Relaxed point defects in Mn5Ga2Al (I4/mmm)

Each is one defect in a periodic cell, named by the atoms that it adds and removes. Nearby atoms may have rearranged, and its site needn't be the most stable one. Unless it was free, the lattice is the bulk crystal's, which may come from another functional.

One Mn vacancy (Al10Ga20Mn49, net moment 3.6 μB), relaxed in r2SCAN:
79
Lattice="-3.949 7.898 0 7.898 3.949 0 -3.949 0 -14.3995" pbc="T T T"
Al -1.981 1.973 -14.373
Mn -3.947 3.941 -14.359
Mn 3.947 3.956 -14.36
Al -5.924 5.922 -14.396
Al -1.961 5.926 -14.397
Al 1.982 5.926 -14.373
Mn -0.017 1.965 -12.571
Mn 1.951 3.936 -12.59
Mn -1.95 3.962 -12.589
Mn -3.938 5.916 -12.566
Mn 0.018 5.933 -12.569
Mn -5.905 7.883 -12.589
Mn -1.974 7.899 -12.585
Mn 1.956 7.912 -12.589
Mn -0.012 9.88 -12.566
Ga -3.948 3.895 -10.889
Ga 3.949 4.003 -10.889
Ga -2.009 1.975 -10.848
Ga 0 3.948 -10.809
Ga -1.973 5.929 -10.791
Ga 2.009 5.924 -10.847
Ga -3.941 7.902 -10.813
Ga -0.007 7.895 -10.813
Ga -1.977 9.868 -10.79
Ga 1.974 9.872 -10.796
Mn -1.997 3.936 -9.062
Mn 1.997 3.963 -9.063
Mn -5.945 7.913 -9.067
Mn 1.996 7.883 -9.064
Mn -0.002 1.977 -9.036
Mn -3.954 5.925 -9.045
Mn 0.002 5.921 -9.041
Mn 3.948 5.924 -9.013
Mn -1.974 7.898 -9.018
Mn 0.006 9.87 -9.043
Mn -1.977 1.977 -7.216
Mn 1.977 1.98 -7.215
Al 3.951 3.944 -7.204
Al -3.949 3.954 -7.205
Al 0 3.951 -7.222
Mn -1.977 5.919 -7.212
Mn 1.978 5.922 -7.212
Al -3.96 7.898 -7.216
Al 0.01 7.896 -7.213
Mn 1.974 9.872 -7.217
Mn 0 1.976 -5.385
Mn -1.97 3.947 -5.38
Mn 1.969 3.949 -5.38
Mn 5.927 3.95 -5.381
Mn -3.948 5.928 -5.377
Mn 0 5.92 -5.381
Mn 3.953 5.924 -5.375
Mn -1.977 7.899 -5.388
Mn 1.974 7.898 -5.38
Mn -0.003 9.87 -5.377
Ga -1.965 1.976 -3.601
Ga 1.965 1.972 -3.602
Ga -0.001 3.938 -3.578
Ga 3.949 3.949 -3.593
Ga -1.973 5.924 -3.608
Ga 1.975 5.92 -3.61
Ga -3.946 7.91 -3.579
Ga -0.003 7.894 -3.59
Ga 3.951 7.901 -3.589
Ga 1.975 9.875 -3.609
Mn 0.001 1.974 -1.76
Mn -1.979 3.946 -1.813
Mn 1.978 3.943 -1.818
Mn 5.921 3.956 -1.818
Mn 0.002 5.912 -1.812
Mn 3.952 5.925 -1.825
Mn -1.97 7.9 -1.809
Mn 1.974 7.897 -1.827
Mn -0.002 9.871 -1.827
Mn 3.947 9.884 -1.816
Mn 3.949 3.949 -0.007
Mn 0.006 7.895 -0.001
Mn 3.943 7.901 -0.002
Al 1.962 9.87 0.001

One Ga vacancy (Al10Ga19Mn50, net moment 1.1 μB), relaxed in r2SCAN:
79
Lattice="-3.949 7.898 0 7.898 3.949 0 -3.949 0 -14.3995" pbc="T T T"
Al -1.982 1.968 -14.386
Mn -3.951 3.945 -14.394
Mn 0.004 3.947 -14.391
Al -5.931 5.933 -14.384
Al 1.981 5.912 -14.386
Mn -3.952 7.902 -14.394
Mn 0.003 7.901 -14.395
Al -1.967 9.883 -14.386
Mn 3.949 3.949 -14.333
Mn 0 1.974 -12.583
Mn -1.98 3.951 -12.585
Mn -3.947 5.928 -12.587
Mn -0.002 5.918 -12.584
Mn -1.969 7.897 -12.587
Mn 1.974 7.897 -12.586
Mn -3.95 1.965 -12.532
Mn 1.985 3.947 -12.528
Mn -5.933 7.9 -12.53
Mn 0.002 9.883 -12.53
Ga -2 1.957 -10.805
Ga -0.027 3.936 -10.827
Ga -3.963 3.976 -10.827
Ga -1.975 5.925 -10.8
Ga 1.991 5.901 -10.805
Ga -3.921 7.91 -10.826
Ga 0.013 7.871 -10.826
Ga -1.951 9.888 -10.804
Ga 1.958 9.896 -10.806
Mn -0.001 1.974 -9.033
Mn 1.973 3.949 -9.05
Mn -1.976 3.951 -9.032
Mn -3.947 5.924 -9.029
Mn -0.002 5.923 -9.032
Mn 3.948 5.924 -9.049
Mn -5.923 7.898 -9.05
Mn -1.973 7.896 -9.028
Mn 1.975 7.898 -9.031
Mn 0 9.871 -9.049
Mn -1.976 1.975 -7.205
Al -3.949 3.946 -7.204
Al 0.003 3.95 -7.205
Al 3.949 3.949 -7.236
Mn -1.974 5.923 -7.205
Mn 1.975 5.922 -7.203
Al -3.953 7.898 -7.205
Al 0 7.9 -7.204
Mn -1.972 9.873 -7.205
Mn 1.974 9.874 -7.207
Mn 0 1.976 -5.382
Mn -1.976 3.949 -5.382
Mn 1.973 3.949 -5.376
Mn 5.924 3.949 -5.378
Mn -3.949 5.923 -5.381
Mn 0 5.923 -5.379
Mn 3.948 5.925 -5.375
Mn -1.973 7.897 -5.382
Mn 1.974 7.898 -5.379
Mn 0.001 9.871 -5.376
Ga -1.971 1.978 -3.61
Ga 1.973 1.971 -3.61
Ga -0.001 3.947 -3.587
Ga 3.952 3.949 -3.594
Ga -1.975 5.923 -3.608
Ga 1.972 5.926 -3.606
Ga -3.948 7.898 -3.598
Ga -0.003 7.898 -3.587
Ga 3.949 7.901 -3.587
Ga 1.977 9.871 -3.61
Mn 0 1.966 -1.815
Mn -1.975 3.949 -1.814
Mn 1.977 3.946 -1.826
Mn 5.93 3.949 -1.824
Mn -0.003 5.922 -1.817
Mn 3.953 5.924 -1.825
Mn -1.982 7.898 -1.814
Mn 1.973 7.901 -1.817
Mn 0 9.875 -1.823
Mn 3.95 9.881 -1.814
Al 1.977 5.922 -0.002

One Al vacancy (Al9Ga20Mn50, net moment 1.4 μB), relaxed in r2SCAN:
79
Lattice="-3.949 7.898 0 7.898 3.949 0 -3.949 0 -14.3995" pbc="T T T"
Al -1.974 1.962 -14.386
Mn -3.947 3.933 -14.386
Mn 0.004 3.936 -14.379
Al -5.926 5.911 -14.388
Al -1.972 5.911 -14.384
Al 1.977 5.909 -14.386
Mn -3.95 7.889 -14.386
Mn 0.001 7.885 -14.386
Al -1.975 9.862 -14.386
Mn -0.003 11.836 -14.391
Mn -3.949 1.953 -12.558
Mn 0 1.962 -12.552
Mn -1.974 3.935 -12.558
Mn 1.983 3.936 -12.555
Mn -3.951 5.912 -12.565
Mn 0.003 5.91 -12.558
Mn -5.933 7.886 -12.56
Mn -1.973 7.888 -12.562
Mn 1.975 7.885 -12.558
Mn -0.001 9.868 -12.561
Ga -1.978 1.958 -10.769
Ga -3.948 3.934 -10.798
Ga 0.004 3.938 -10.794
Ga -1.975 5.912 -10.779
Ga 1.978 5.907 -10.77
Ga -3.953 7.883 -10.798
Ga 0 7.891 -10.798
Ga -1.969 9.863 -10.77
Ga 1.971 9.864 -10.773
Ga 3.95 3.936 -10.737
Mn 0.001 1.961 -9.016
Mn -1.975 3.935 -9.015
Mn 1.975 3.937 -8.966
Mn -3.951 5.911 -9.015
Mn 0.002 5.912 -9.015
Mn 3.949 5.914 -8.968
Mn -5.923 7.884 -8.965
Mn -1.973 7.887 -9.015
Mn 1.975 7.886 -9.017
Mn 0 9.859 -8.965
Mn -1.983 1.957 -7.188
Al -0.016 3.937 -7.187
Al -3.948 3.953 -7.187
Mn -1.974 5.911 -7.185
Mn 1.98 5.903 -7.187
Al -3.932 7.885 -7.185
Al 0 7.869 -7.186
Mn -1.965 9.865 -7.185
Mn 1.97 9.868 -7.186
Mn 0.001 1.963 -5.357
Mn -1.975 3.935 -5.357
Mn 1.975 3.938 -5.408
Mn 5.924 3.936 -5.408
Mn -3.95 5.91 -5.358
Mn 0.003 5.911 -5.358
Mn 3.95 5.911 -5.408
Mn -1.973 7.887 -5.357
Mn 1.975 7.885 -5.356
Mn 0.001 9.859 -5.407
Ga 1.981 1.966 -3.604
Ga 0.005 3.939 -3.576
Ga 3.949 3.937 -3.635
Ga -1.973 5.91 -3.594
Ga 1.979 5.907 -3.601
Ga 5.919 5.908 -3.603
Ga -3.953 7.884 -3.579
Ga 0 7.889 -3.575
Ga 3.95 7.88 -3.576
Ga 1.971 9.864 -3.603
Mn 0 1.962 -1.821
Mn -1.975 3.934 -1.811
Mn 1.984 3.936 -1.812
Mn 5.916 3.936 -1.817
Mn 0.003 5.91 -1.808
Mn 3.951 5.903 -1.811
Mn -1.974 7.887 -1.816
Mn 1.975 7.886 -1.815
Mn 0.001 9.868 -1.813
Mn 3.947 9.861 -1.816
